Relaxed crystal structures

RbW2O6 (R3m), no spin, relaxed in r2SCAN:
{"group": "R3m", "cell": {"a": 7.232, "c": 18.058}, "sites": [["Rb", "3a", 0, 0, 0], ["Rb", "3a", 0, 0, 0.2505], ["W", "3a", 0, 0, 0.6167], ["W", "9b", 0.1632, 0.8368, 0.4451], ["O", "9b", 0.1212, 0.8788, 0.5423], ["O", "9b", 0.1225, 0.8775, 0.7895], ["O", "9b", 0.2049, 0.7951, 0.0822], ["O", "9b", 0.2055, 0.7945, 0.3336]]}

RbW2O6 (R3m), relaxed in HSE06:
{"group": "R3m", "cell": {"a": 7.254, "c": 17.942}, "sites": [["Rb", "3a", 0, 0, 0], ["Rb", "3a", 0, 0, 0.2506], ["W", "3a", 0, 0, 0.6183], ["W", "9b", 0.1648, 0.8352, 0.4481], ["O", "9b", 0.1216, 0.8784, 0.5469], ["O", "9b", 0.1216, 0.8784, 0.7939], ["O", "9b", 0.2061, 0.7939, 0.0905], ["O", "9b", 0.2072, 0.7928, 0.3371]]}

CuP2O6 (C2/c), relaxed in r2SCAN:
{"group": "C2/c", "cell": {"a": 9.923, "b": 8.854, "c": 4.956, "beta": 110.79}, "sites": [["Cu", "4e", 0, 0.1109, 0.25], ["P", "8f", 0.2144, 0.4068, 0.2427], ["O", "8f", 0.1228, 0.0803, 0.6453], ["O", "8f", 0.1483, 0.2554, 0.1827], ["O", "8f", 0.153, 0.4927, 0.4586]]}
